Relaxed structures from a DFT study of an O vacancy near the interface of SiO2 on Si(110)

They can include metastable forms and reference structures, such as a clean host or a free molecule. Learned potentials proposed many of the starting structures, and made any amorphous part.

A periodic cell (H6O72Si152, charge +2), relaxed in r2SCAN:
230
Lattice="10.8886 0 0 0 11.5491 0 -0.1241 0.8352 31.0585" pbc="T T T"
Si 1.309 0.243 0.374
Si 1.436 4.054 0.452
Si 2.776 2.113 0.618
Si 7.878 2.124 0.565
Si 2.741 6.011 0.615
Si 7.904 5.983 0.614
Si 1.284 7.864 0.551
Si 2.592 9.829 0.579
Si 6.589 0.165 0.737
Si 6.574 4.064 0.795
Si 6.61 7.918 0.857
Si 7.867 9.826 1.027
Si 10.845 0.275 2.381
Si 9.425 2.155 2.386
Si 10.853 4.059 2.372
Si 9.451 5.984 2.42
Si 10.829 7.887 2.502
Si 3.955 5.998 2.637
Si 3.89 9.845 2.578
Si 9.533 9.865 2.59
Si 5.281 0.182 2.696
Si 3.934 2.126 2.665
Si 5.274 4.056 2.705
Si 5.268 7.947 2.771
Si 1.231 0.239 4.423
Si 8.109 2.162 4.401
Si 1.232 4.076 4.413
Si 8.107 5.99 4.414
Si 6.745 0.236 4.521
Si 6.733 4.075 4.525
Si 2.59 5.997 4.532
Si 1.245 7.922 4.486
Si 2.582 9.858 4.517
Si 8.1 9.861 4.53
Si 2.588 2.145 4.555
Si 6.753 7.931 4.565
Si 5.371 0.241 6.443
Si 10.802 0.242 6.391
Si 4.003 2.168 6.442
Si 9.438 2.163 6.369
Si 5.378 4.086 6.45
Si 10.801 4.083 6.378
Si 4.005 6.006 6.429
Si 9.439 6.011 6.378
Si 10.804 7.929 6.431
Si 4.002 9.868 6.419
Si 5.367 7.936 6.473
Si 9.459 9.862 6.452
Si 1.298 0.249 8.325
Si 8.097 2.171 8.322
Si 1.291 4.097 8.315
Si 8.095 6.02 8.328
Si 6.733 0.248 8.366
Si 2.657 2.174 8.367
Si 6.735 4.096 8.372
Si 2.661 6.018 8.361
Si 1.303 7.943 8.351
Si 6.731 7.945 8.394
Si 2.661 9.872 8.365
Si 8.088 9.87 8.373
Si 9.474 2.179 10.247
Si 9.473 6.037 10.248
Si 4.023 2.181 10.292
Si 5.388 4.104 10.304
Si 10.83 4.109 10.253
Si 4.029 6.031 10.288
Si 5.388 7.957 10.334
Si 10.844 7.955 10.292
Si 4.025 9.88 10.305
Si 9.482 9.877 10.281
Si 5.386 11.804 10.297
Si 10.838 11.803 10.27
Si 2.662 2.189 12.212
Si 8.126 2.186 12.185
Si 1.312 4.124 12.183
Si 6.77 4.118 12.216
Si 2.681 6.045 12.216
Si 8.127 6.047 12.184
Si 1.318 7.969 12.235
Si 8.139 9.888 12.217
Si 1.311 11.807 12.211
Si 6.769 11.804 12.208
Si 6.766 7.977 12.262
Si 2.681 9.891 12.251
Si 4.063 2.186 14.106
Si 9.512 2.195 14.093
Si -0.032 4.128 14.117
Si 5.407 4.115 14.142
Si 4.079 6.072 14.121
Si 9.492 6.064 14.102
Si 5.412 11.823 14.133
Si -0.026 7.978 14.181
Si 5.414 7.997 14.215
Si 4.032 9.906 14.207
Si 9.491 9.893 14.155
Si -0.03 11.817 14.157
Si 1.464 4.125 15.948
Si 8.21 2.209 16.036
Si 2.732 6.083 16.033
Si 8.079 6.063 15.978
Si 6.781 11.863 16.049
Si 2.772 2.181 16.053
Si 6.786 4.106 16.054
Si 8.084 9.917 16.05
Si 1.331 11.863 16.101
Si 1.31 7.982 16.15
Si 6.713 8 16.209
Si 2.679 9.913 16.174
Si 9.516 5.964 17.797
Si 9.645 2.352 17.94
Si 0.185 4.213 17.855
Si 9.44 9.993 17.948
Si 4.117 2.207 18.003
Si 5.465 4.129 18.021
Si 4.055 6.015 17.98
Si 10.697 7.986 18.01
Si 5.462 11.83 18.001
Si -0.026 11.846 18.05
Si 5.305 7.973 18.203
Si 4.003 9.998 18.172
O 8.583 5.556 19.107
H 3.205 2.206 19.188
O 8.625 2.796 19.17
O 1.016 4.354 19.294
O 3.1 5.986 19.322
O 8.561 10.149 19.349
O 6.456 11.78 19.325
O 6.385 4.143 19.405
O 0.869 11.622 19.427
O 3.137 10.286 19.567
Si 7.972 4.181 19.711
O 6.071 7.755 19.681
Si 1.919 5.347 20.206
Si 7.475 10.935 20.238
Si 0.299 7.933 20.299
Si 1.778 10.671 20.373
O 1.045 6.571 20.806
O 1.061 9.284 20.807
H 9.858 7.954 20.946
Si 6.187 8.313 21.183
O 6.736 9.825 21.152
O 8.319 4.225 21.272
O 8.13 11.954 21.314
O 2.552 4.516 21.436
O 1.981 11.459 21.776
O 4.782 8.393 21.99
O 7.115 7.39 22.164
O 3.201 2.107 22.357
O 5.026 4.011 22.363
Si 3.428 3.708 22.492
Si 8.791 4.662 22.728
Si 7.793 0.89 22.807
Si 2.163 1.017 22.936
O 6.657 2.02 22.856
O 9.258 6.22 22.875
O 10.053 3.794 23.218
O 0.811 1.768 23.417
Si 6.147 3.451 23.401
Si 8.193 7.333 23.366
O 9.154 1.334 23.511
O 7.447 4.392 23.618
Si 4.646 8.441 23.593
O 8.604 8.908 23.717
O 7.223 11.233 23.732
Si 10.307 2.368 23.928
H 0.518 9.65 23.933
O 2.995 4.077 24.025
O 3.401 9.369 23.974
O 4.299 6.936 24.102
O 6.014 9.038 24.339
O 2.725 11.831 24.279
Si 7.436 9.81 24.38
O 5.398 3.314 24.846
O 0.887 9.925 24.776
Si 2.456 10.34 24.846
O 7.782 6.838 24.869
Si 3.929 3.809 25.328
O 10.166 2.559 25.54
Si 3.587 6.68 25.538
O 1.974 6.9 25.51
O 10.233 7.093 25.909
O 3.988 5.227 26.118
Si 8.759 6.422 26.093
O 7.86 10.303 26.06
O 9.003 4.835 26.152
O 3.295 2.669 26.269
H 6.211 0.836 26.352
O 2.865 10.171 26.417
O 4.203 7.83 26.479
Si 0.791 6.919 26.609
Si 9.437 3.387 26.716
O 5.354 10.075 27.05
Si 6.526 11.098 26.954
Si 3.961 9.255 27.163
O 1.393 1.22 27.426
O 8.095 2.71 27.356
O 8.063 7.016 27.424
O 0.901 5.573 27.477
Si 8.88 10.602 27.583
O 9.909 11.828 27.649
Si 2.646 2.206 27.655
O 1.005 8.112 27.683
O 10.422 3.486 27.999
O 9.585 9.295 28.149
O 7.491 11.093 28.268
O 3.719 1.369 28.545
O 2.126 3.492 28.496
Si 0.769 4.375 28.531
Si 0.45 11.995 28.466
O 7.266 4.891 28.614
Si 7.396 3.296 28.706
O 3.757 8.911 28.72
Si 0.242 9.065 28.715
O 0.987 10.493 28.708
O 5.889 2.732 28.787
Si 7.317 6.487 28.753
O 5.82 7.11 28.838
Si 4.752 1.972 29.633
Si 4.676 7.933 29.643
O 0.37 1.128 29.948
O 8.256 2.898 30.033
O 0.516 4.882 30.045
O 8.206 6.895 30.058
O 0.205 8.541 30.238
O 3.684 6.909 30.401
H 3.425 10.653 30.509
O 5.468 12.347 30.486
O 3.939 2.951 30.625
H 5.539 4.974 30.683
O 5.435 8.924 30.666

A periodic cell (H6O72Si152, charge +2), relaxed in r2SCAN:
230
Lattice="10.8886 0 0 0 11.5491 0 -0.1241 0.8352 31.0585" pbc="T T T"
Si 1.536 4.105 0.519
Si 8.172 9.937 0.484
Si 1.564 0.338 0.649
Si 7.938 2.159 0.566
Si 7.985 6.079 0.599
Si 6.667 0.182 0.721
Si 2.96 2.224 0.74
Si 2.936 6.015 0.672
Si 1.523 7.877 0.679
Si 2.773 9.869 0.683
Si 6.693 4.14 0.834
Si 6.745 8.08 0.771
Si 9.526 2.204 2.381
Si 0.058 4.113 2.411
Si 9.549 6.05 2.413
Si 9.571 9.919 2.422
Si 0.054 0.299 2.484
Si 0.035 7.958 2.511
Si 5.421 0.229 2.693
Si 4.144 6.049 2.676
Si 5.465 7.998 2.723
Si 4.047 9.885 2.66
Si 4.113 2.199 2.753
Si 5.453 4.106 2.777
Si 8.229 2.186 4.406
Si 1.33 4.131 4.434
Si 8.236 6.041 4.424
Si 8.242 9.895 4.425
Si 1.327 0.28 4.487
Si 6.86 0.27 4.524
Si 2.702 6.046 4.516
Si 1.327 7.976 4.497
Si 2.687 9.888 4.549
Si 2.685 2.191 4.575
Si 6.883 4.128 4.587
Si 6.874 7.985 4.564
Si 0.006 0.264 6.433
Si 5.47 0.266 6.437
Si 9.534 2.204 6.382
Si 0.009 4.119 6.39
Si 4.088 6.054 6.431
Si 9.534 6.057 6.4
Si 0.007 7.965 6.442
Si 4.087 9.904 6.448
Si 9.534 9.904 6.406
Si 4.09 2.205 6.46
Si 5.47 4.118 6.466
Si 5.469 7.968 6.46
Si 8.174 2.192 8.322
Si 1.364 4.132 8.331
Si 8.171 6.044 8.333
Si 8.171 9.889 8.343
Si 1.366 0.281 8.363
Si 6.801 0.28 8.371
Si 2.737 2.193 8.379
Si 6.803 4.131 8.393
Si 2.738 6.045 8.359
Si 1.367 7.982 8.372
Si 6.797 7.98 8.398
Si 2.74 9.892 8.385
Si 4.076 2.205 10.312
Si 9.522 2.205 10.26
Si 0.002 4.122 10.259
Si 5.445 4.12 10.314
Si 4.077 6.06 10.299
Si 9.521 6.062 10.267
Si 0.009 7.971 10.303
Si 5.449 7.972 10.333
Si 4.075 9.907 10.331
Si 9.522 9.904 10.281
Si 0.004 11.815 10.291
Si 5.448 11.816 10.303
Si 2.703 2.191 12.225
Si 8.161 2.194 12.189
Si 1.346 4.139 12.197
Si 6.798 4.136 12.235
Si 2.718 6.052 12.218
Si 8.164 6.053 12.195
Si 8.176 9.895 12.221
Si 1.34 11.823 12.235
Si 6.798 11.823 12.227
Si 1.346 7.986 12.255
Si 6.797 7.994 12.271
Si 2.72 9.896 12.267
Si 4.074 2.192 14.13
Si 9.525 2.202 14.102
Si -0.013 4.123 14.119
Si 4.088 6.078 14.134
Si 9.505 6.069 14.125
Si 5.422 4.113 14.151
Si -0.009 7.977 14.193
Si 5.433 7.994 14.211
Si 4.043 9.911 14.231
Si 9.503 9.901 14.174
Si -0.011 11.817 14.169
Si 5.433 11.819 14.152
Si 8.216 2.202 16.038
Si 1.455 4.118 15.959
Si 2.718 6.071 16.028
Si 8.077 6.05 15.99
Si 2.773 2.166 16.074
Si 6.78 4.101 16.063
Si 8.089 9.906 16.066
Si 1.321 11.855 16.116
Si 6.786 11.862 16.069
Si 1.294 7.98 16.174
Si 6.709 7.996 16.203
Si 2.676 9.903 16.185
Si 9.493 5.946 17.827
Si 0.172 4.195 17.868
Si 4.112 2.186 18.023
Si 9.627 2.337 17.953
Si 5.447 4.114 18.022
Si 4.02 5.993 17.976
Si 10.673 7.965 18.025
Si 9.409 9.975 17.993
Si 5.463 11.804 18.02
Si -0.046 11.826 18.063
Si 5.282 7.942 18.171
Si 3.991 9.981 18.177
O 8.585 5.515 19.137
H 3.198 2.183 19.203
O 8.582 2.771 19.151
O 1 4.342 19.293
O 3.072 5.964 19.312
O 6.44 11.733 19.337
O 6.36 4.142 19.394
O 8.525 10.11 19.378
O 0.873 11.615 19.407
O 6.074 7.674 19.601
O 3.126 10.279 19.553
Si 7.941 4.147 19.738
Si 1.897 5.334 20.223
Si 0.268 7.922 20.322
Si 7.416 10.862 20.292
Si 1.768 10.662 20.376
O 1.017 6.559 20.799
O 1.049 9.269 20.76
H 9.824 7.945 20.951
Si 6.083 8.19 21.136
O 6.619 9.716 21.102
O 8.248 4.137 21.293
O 2.509 4.507 21.446
O 8.057 11.89 21.353
O 1.965 11.456 21.749
O 4.604 8.209 21.806
O 6.973 7.211 22.082
O 3.095 2.098 22.374
O 4.943 3.98 22.395
Si 3.347 3.687 22.535
Si 8.701 4.593 22.76
O 9.16 6.155 22.827
Si 7.68 0.825 22.857
O 6.575 1.995 22.858
Si 2.084 0.979 22.955
O 9.955 3.713 23.239
Si 8.073 7.272 23.287
O 0.7 1.685 23.408
Si 6.053 3.404 23.442
Si 4.424 8.33 23.417
O 8.398 8.861 23.477
O 9.02 1.277 23.607
O 7.351 4.354 23.644
O 7.016 11.153 23.648
O 3.186 9.282 23.775
Si 10.214 2.289 23.97
O 4.083 6.858 24.025
O 2.886 4.055 24.052
O 5.803 8.91 24.056
Si 7.213 9.691 24.259
O 2.674 11.78 24.268
H 0.339 9.224 24.583
O 0.761 10.085 24.606
O 7.763 6.844 24.84
Si 2.36 10.266 24.762
O 5.279 3.275 24.874
Si 3.814 3.791 25.364
O 10.169 2.55 25.58
Si 3.573 6.705 25.561
O 1.981 7.031 25.676
O 10.262 7.145 25.848
O 7.577 9.868 25.828
Si 8.786 6.475 26.042
O 9.041 4.881 26.081
O 3.909 5.225 26.126
O 3.128 2.669 26.299
O 2.828 10.012 26.301
O 4.368 7.842 26.384
H 6.785 12.229 26.413
Si 9.459 3.456 26.714
Si 0.746 7.087 26.711
Si 6.781 10.842 26.872
O 5.276 10.299 26.978
Si 4.051 9.28 27.062
O 8.127 2.786 27.361
O 8.168 7.042 27.422
O 0.816 8.396 27.647
O 1.219 1.312 27.662
Si 2.53 2.268 27.735
O 0.853 5.836 27.712
O 10.427 3.654 28.003
O 7.405 10.758 28.372
O 2.117 3.64 28.504
O 3.646 1.48 28.619
Si 0.759 4.512 28.606
O 7.288 4.944 28.635
O 3.82 8.89 28.628
Si 7.415 3.349 28.698
Si 7.411 6.537 28.743
O 9.713 12 28.694
O 5.907 2.785 28.776
O 5.928 7.181 28.845
Si 0.301 9.177 28.94
O 9.586 9.408 28.901
Si 0.436 12.123 28.868
O 1.032 10.622 29.013
Si 8.763 10.771 29.222
Si 4.768 2.046 29.632
Si 4.753 7.995 29.603
O 8.278 2.951 30.033
O 8.312 6.904 30.06
O 0.543 4.89 30.172
O 0.663 1.363 30.267
O 0.615 8.402 30.322
O 3.79 6.96 30.406
O 5.485 0.884 30.506
O 5.481 8.996 30.646
H 3.567 10.73 30.584
O 4.031 3.064 30.66
H 5.598 5.033 30.772

A periodic cell (H6O72Si152, charge +1, net moment 1 μB), relaxed in r2SCAN:
230
Lattice="10.8886 0 0 0 11.5491 0 -0.1241 0.8352 31.0585" pbc="T T T"
Si 1.536 4.106 0.526
Si 8.166 9.938 0.492
Si 7.934 2.163 0.573
Si 7.983 6.08 0.603
Si 6.666 0.184 0.726
Si 1.563 0.337 0.657
Si 2.953 2.227 0.746
Si 2.931 6.019 0.678
Si 1.523 7.877 0.685
Si 2.768 9.872 0.69
Si 6.691 4.139 0.839
Si 6.744 8.075 0.775
Si 9.525 2.202 2.386
Si 0.053 4.116 2.414
Si 9.548 6.048 2.415
Si 9.572 9.917 2.428
Si 0.048 0.302 2.487
Si 0.03 7.961 2.512
Si 5.416 0.233 2.695
Si 4.143 6.046 2.679
Si 5.46 8.002 2.723
Si 4.047 9.883 2.664
Si 4.112 2.199 2.754
Si 5.448 4.11 2.78
Si 8.225 2.189 4.412
Si 1.329 4.129 4.437
Si 8.23 6.043 4.427
Si 8.237 9.899 4.428
Si 1.325 0.279 4.491
Si 6.859 0.267 4.526
Si 2.696 6.05 4.516
Si 1.325 7.975 4.498
Si 2.681 9.893 4.549
Si 2.68 2.195 4.575
Si 6.883 4.124 4.587
Si 6.873 7.982 4.562
Si 0.001 0.267 6.434
Si 5.464 0.269 6.436
Si 9.534 2.199 6.385
Si 0.003 4.121 6.392
Si 4.087 6.051 6.429
Si 9.532 6.053 6.4
Si 0.002 7.967 6.441
Si 4.085 9.901 6.446
Si 9.533 9.9 6.406
Si 4.088 2.202 6.459
Si 5.464 4.12 6.464
Si 5.464 7.97 6.457
Si 8.167 2.194 8.322
Si 1.363 4.127 8.329
Si 8.165 6.046 8.332
Si 8.165 9.892 8.341
Si 1.366 0.276 8.361
Si 6.799 0.276 8.369
Si 2.732 2.195 8.378
Si 6.801 4.127 8.39
Si 2.734 6.046 8.357
Si 1.366 7.977 8.368
Si 6.796 7.976 8.393
Si 2.736 9.893 8.383
Si 4.074 2.201 10.308
Si 9.521 2.2 10.255
Si -0.003 4.123 10.256
Si 5.441 4.121 10.311
Si 4.077 6.055 10.295
Si 9.52 6.057 10.262
Si 0.005 7.971 10.298
Si 5.445 7.972 10.328
Si 4.075 9.901 10.325
Si 9.522 9.898 10.275
Si -0.001 11.816 10.285
Si 5.443 11.817 10.299
Si 2.697 2.193 12.218
Si 8.158 2.193 12.184
Si 1.344 4.135 12.191
Si 6.798 4.13 12.229
Si 2.714 6.052 12.213
Si 8.162 6.053 12.192
Si 1.345 7.981 12.247
Si 8.174 9.894 12.214
Si 1.34 11.817 12.227
Si 6.799 11.816 12.219
Si 6.797 7.988 12.264
Si 2.716 9.897 12.259
Si 4.075 2.185 14.12
Si 9.526 2.196 14.095
Si -0.016 4.123 14.114
Si 5.419 4.112 14.143
Si 4.088 6.074 14.127
Si 9.506 6.064 14.12
Si 5.43 11.819 14.141
Si -0.011 7.977 14.186
Si 5.429 7.994 14.203
Si 4.044 9.907 14.22
Si 9.503 9.896 14.165
Si -0.013 11.815 14.16
Si 8.214 2.201 16.03
Si 1.458 4.111 15.951
Si 2.715 6.069 16.022
Si 8.076 6.051 15.986
Si 2.771 2.164 16.062
Si 6.784 4.097 16.052
Si 8.085 9.907 16.058
Si 1.322 11.851 16.107
Si 6.786 11.858 16.058
Si 1.296 7.975 16.163
Si 6.709 7.992 16.193
Si 2.675 9.901 16.175
Si 9.495 5.94 17.818
Si 9.63 2.333 17.941
Si 0.171 4.194 17.855
Si 4.114 2.184 18.009
Si 5.449 4.113 18.006
Si 4.024 5.989 17.965
Si 10.671 7.965 18.015
Si 9.409 9.972 17.98
Si 5.46 11.803 18.008
Si -0.047 11.824 18.051
Si 5.279 7.941 18.16
Si 3.992 9.98 18.166
O 8.591 2.768 19.15
O 8.589 5.513 19.136
H 3.204 2.19 19.193
O 1 4.336 19.286
O 3.081 5.953 19.309
O 6.434 11.73 19.332
O 6.362 4.136 19.383
O 8.527 10.112 19.372
O 0.868 11.611 19.402
O 3.129 10.283 19.547
O 6.069 7.671 19.596
Si 7.943 4.143 19.726
Si 1.898 5.329 20.21
Si 0.272 7.919 20.305
Si 7.414 10.86 20.28
Si 1.767 10.659 20.364
O 1.023 6.557 20.789
O 1.054 9.264 20.754
H 9.835 7.94 20.95
Si 6.082 8.189 21.126
O 6.622 9.714 21.098
O 8.237 4.133 21.287
O 8.05 11.888 21.349
O 2.5 4.503 21.443
O 1.958 11.452 21.743
O 4.605 8.21 21.804
O 6.969 7.21 22.08
O 3.085 2.095 22.375
O 4.934 3.975 22.392
Si 3.337 3.684 22.53
Si 8.692 4.588 22.751
O 9.153 6.149 22.824
Si 7.671 0.82 22.851
Si 2.073 0.973 22.949
O 6.564 1.988 22.858
O 9.945 3.708 23.235
Si 8.069 7.269 23.283
O 0.689 1.678 23.405
Si 6.044 3.4 23.438
Si 4.425 8.328 23.414
O 8.397 8.858 23.475
O 9.009 1.274 23.606
O 7.343 4.349 23.639
O 7.011 11.148 23.644
O 3.188 9.282 23.773
Si 10.204 2.286 23.968
O 2.878 4.054 24.048
O 4.077 6.856 24.022
O 5.803 8.904 24.059
Si 7.212 9.688 24.257
O 2.663 11.777 24.264
H 0.347 9.205 24.576
O 0.761 10.07 24.608
O 7.761 6.842 24.837
Si 2.359 10.261 24.761
O 5.27 3.273 24.871
Si 3.805 3.788 25.361
O 10.161 2.549 25.577
Si 3.566 6.705 25.558
O 1.975 7.035 25.675
O 10.258 7.143 25.847
O 7.581 9.868 25.826
Si 8.78 6.473 26.042
O 9.035 4.879 26.079
O 3.9 5.223 26.122
O 3.119 2.667 26.295
O 2.831 10.012 26.299
O 4.364 7.84 26.38
H 6.784 12.224 26.411
Si 9.454 3.455 26.716
Si 0.741 7.089 26.713
Si 6.785 10.838 26.873
O 5.28 10.292 26.972
Si 4.053 9.277 27.063
O 8.124 2.784 27.363
O 8.161 7.042 27.42
O 0.809 8.398 27.647
O 1.214 1.314 27.663
Si 2.526 2.268 27.737
O 0.851 5.835 27.708
O 10.425 3.657 28.001
O 7.407 10.758 28.37
O 2.114 3.643 28.498
O 3.646 1.482 28.615
Si 0.756 4.514 28.61
O 7.286 4.943 28.624
O 3.82 8.887 28.626
Si 7.41 3.348 28.703
Si 7.407 6.535 28.746
O 9.71 12 28.7
O 5.901 2.787 28.773
O 5.923 7.178 28.841
Si 0.298 9.178 28.945
O 9.584 9.409 28.903
Si 0.432 12.125 28.874
O 1.03 10.624 29.007
Si 8.76 10.771 29.235
Si 4.764 2.048 29.636
Si 4.752 7.993 29.608
O 8.273 2.951 30.034
O 8.309 6.899 30.058
O 0.543 4.894 30.171
O 0.664 1.365 30.268
O 0.616 8.405 30.322
O 3.786 6.96 30.406
O 5.486 0.888 30.505
O 5.484 8.997 30.641
H 3.56 10.727 30.588
O 4.021 3.065 30.657
H 5.601 5.036 30.772

A periodic cell (H6O72Si152, charge +1, net moment 1 μB), relaxed in r2SCAN:
230
Lattice="10.8886 0 0 0 11.5491 0 -0.1241 0.8352 31.0585" pbc="T T T"
Si 1.314 0.242 0.402
Si 1.448 4.053 0.469
Si 2.781 2.11 0.637
Si 7.868 2.104 0.578
Si 2.751 6.013 0.631
Si 7.894 6.001 0.624
Si 1.291 7.86 0.567
Si 2.598 9.826 0.596
Si 6.619 0.117 0.745
Si 6.588 4.062 0.806
Si 8.028 9.824 0.77
Si 6.649 7.967 0.851
Si 10.835 0.254 2.395
Si 9.433 2.151 2.386
Si 10.855 4.059 2.382
Si 9.459 5.983 2.416
Si 10.82 7.904 2.504
Si 3.971 6.006 2.648
Si 3.902 9.844 2.593
Si 9.496 9.86 2.556
Si 5.293 0.187 2.668
Si 3.943 2.119 2.679
Si 5.276 4.057 2.707
Si 5.295 7.95 2.734
Si 1.231 0.238 4.428
Si 8.109 2.155 4.398
Si 1.234 4.077 4.422
Si 8.107 5.994 4.408
Si 6.747 0.224 4.508
Si 6.74 4.074 4.523
Si 2.591 6.001 4.527
Si 1.244 7.924 4.482
Si 6.76 7.937 4.55
Si 2.582 9.86 4.515
Si 8.125 9.861 4.502
Si 2.583 2.151 4.554
Si 5.376 0.241 6.43
Si 10.799 0.242 6.392
Si 4.006 2.166 6.437
Si 9.438 2.163 6.368
Si 5.379 4.087 6.445
Si 10.795 4.089 6.377
Si 4.009 6.01 6.423
Si 9.437 6.014 6.376
Si 10.798 7.935 6.424
Si 4.003 9.867 6.416
Si 9.45 9.865 6.444
Si 5.375 7.94 6.457
Si 1.297 0.251 8.324
Si 8.095 2.174 8.318
Si 1.292 4.1 8.311
Si 8.092 6.027 8.323
Si 1.3 7.946 8.344
Si 6.732 0.249 8.36
Si 2.658 2.176 8.361
Si 6.735 4.098 8.368
Si 2.662 6.023 8.353
Si 6.729 7.95 8.388
Si 2.662 9.874 8.359
Si 8.092 9.874 8.368
Si 9.472 2.182 10.244
Si 10.83 4.113 10.248
Si 9.47 6.04 10.244
Si 4.021 2.185 10.289
Si 5.386 4.11 10.298
Si 4.026 6.036 10.285
Si 5.387 7.962 10.327
Si 10.842 7.959 10.286
Si 4.022 9.884 10.303
Si 9.478 9.881 10.279
Si 5.384 11.809 10.291
Si 10.837 11.806 10.267
Si 2.66 2.194 12.208
Si 8.124 2.191 12.181
Si 1.308 4.128 12.181
Si 6.767 4.122 12.213
Si 2.679 6.049 12.212
Si 8.125 6.052 12.181
Si 1.315 7.973 12.231
Si 2.679 9.895 12.248
Si 8.138 9.893 12.214
Si 1.308 11.811 12.21
Si 6.767 11.808 12.204
Si 6.763 7.982 12.258
Si 4.06 2.19 14.104
Si 9.508 2.199 14.092
Si -0.035 4.132 14.115
Si 5.404 4.119 14.139
Si 4.075 6.076 14.12
Si 9.488 6.068 14.1
Si 5.41 11.827 14.13
Si -0.028 7.982 14.179
Si 5.412 8.001 14.212
Si 4.029 9.909 14.206
Si 9.487 9.897 14.155
Si -0.032 11.821 14.156
Si 1.46 4.129 15.949
Si 8.207 2.212 16.035
Si 2.73 6.086 16.033
Si 8.076 6.066 15.978
Si 6.777 11.866 16.048
Si 2.77 2.184 16.052
Si 6.782 4.109 16.053
Si 1.306 7.985 16.149
Si 8.081 9.92 16.051
Si 1.328 11.866 16.101
Si 6.709 8.002 16.209
Si 2.678 9.916 16.175
Si 9.512 5.965 17.798
Si 9.64 2.354 17.94
Si 0.182 4.214 17.855
Si 9.436 9.995 17.948
Si 4.116 2.21 18.002
Si 5.465 4.131 18.019
Si 4.052 6.016 17.981
Si 10.693 7.988 18.009
Si -0.028 11.849 18.049
Si 5.46 11.831 18
Si 5.303 7.974 18.205
Si 4 10 18.173
O 8.584 5.558 19.113
H 3.207 2.209 19.19
O 8.624 2.797 19.174
O 1.011 4.354 19.297
O 3.101 5.981 19.326
O 6.454 11.782 19.327
O 6.383 4.146 19.405
O 8.561 10.152 19.354
O 0.863 11.624 19.43
O 3.134 10.289 19.57
Si 7.97 4.182 19.713
O 6.07 7.752 19.684
Si 1.917 5.346 20.208
Si 7.471 10.936 20.24
Si 0.295 7.933 20.296
Si 1.773 10.672 20.374
O 1.044 6.573 20.807
O 1.056 9.284 20.807
H 9.857 7.952 20.949
O 6.73 9.824 21.149
Si 6.187 8.31 21.185
O 8.313 4.224 21.275
O 8.124 11.953 21.319
O 2.545 4.516 21.441
O 1.973 11.457 21.779
O 4.784 8.385 21.994
O 7.12 7.39 22.164
O 3.188 2.105 22.358
O 5.019 4.003 22.364
Si 3.42 3.704 22.498
Si 8.784 4.657 22.733
Si 7.787 0.881 22.815
Si 2.154 1.013 22.942
O 6.651 2.013 22.863
O 9.255 6.214 22.879
O 10.043 3.784 23.221
O 0.801 1.762 23.424
Si 6.139 3.445 23.406
Si 8.192 7.33 23.374
O 9.147 1.325 23.521
O 7.437 4.388 23.619
Si 4.647 8.434 23.598
O 8.604 8.904 23.724
O 7.215 11.22 23.729
Si 10.297 2.361 23.94
H 0.53 9.637 23.914
O 2.989 4.072 24.03
O 3.406 9.372 23.97
O 4.289 6.93 24.101
O 6.017 9.025 24.34
O 2.722 11.828 24.281
Si 7.436 9.803 24.395
O 5.389 3.309 24.849
O 0.889 9.92 24.76
Si 2.456 10.334 24.848
O 7.78 6.831 24.872
Si 3.92 3.803 25.337
O 10.16 2.554 25.549
Si 3.581 6.678 25.542
O 1.968 6.895 25.513
O 10.23 7.086 25.907
O 9.002 4.828 26.15
O 3.984 5.224 26.118
Si 8.756 6.416 26.102
O 7.853 10.298 26.06
H 6.215 0.836 26.342
O 3.287 2.662 26.272
O 2.857 10.162 26.417
O 4.202 7.832 26.471
Si 0.786 6.92 26.617
Si 9.434 3.385 26.731
Si 6.523 11.098 26.947
O 5.344 10.082 27.031
Si 3.959 9.252 27.168
O 1.391 1.219 27.439
O 8.095 2.707 27.366
O 8.062 7.013 27.429
O 0.899 5.58 27.488
Si 8.879 10.609 27.622
Si 2.647 2.203 27.669
O 0.999 8.124 27.674
O 9.905 11.835 27.677
O 10.427 3.491 28.003
O 9.584 9.294 28.162
O 7.475 11.098 28.267
O 3.725 1.369 28.549
O 2.131 3.499 28.493
Si 0.772 4.379 28.546
Si 0.453 11.998 28.491
O 7.264 4.888 28.599
Si 7.393 3.294 28.72
O 3.762 8.904 28.72
Si 0.244 9.064 28.729
O 0.985 10.493 28.715
O 5.886 2.733 28.789
Si 7.317 6.482 28.763
O 5.818 7.105 28.834
Si 4.759 1.964 29.649
Si 4.689 7.936 29.657
O 0.385 1.137 29.963
O 8.258 2.903 30.039
O 0.525 4.883 30.056
O 8.21 6.882 30.061
O 0.224 8.522 30.239
O 3.692 6.915 30.411
H 3.424 10.653 30.521
O 5.48 12.338 30.484
O 3.936 2.942 30.63
H 5.547 4.968 30.697
O 5.457 8.935 30.652
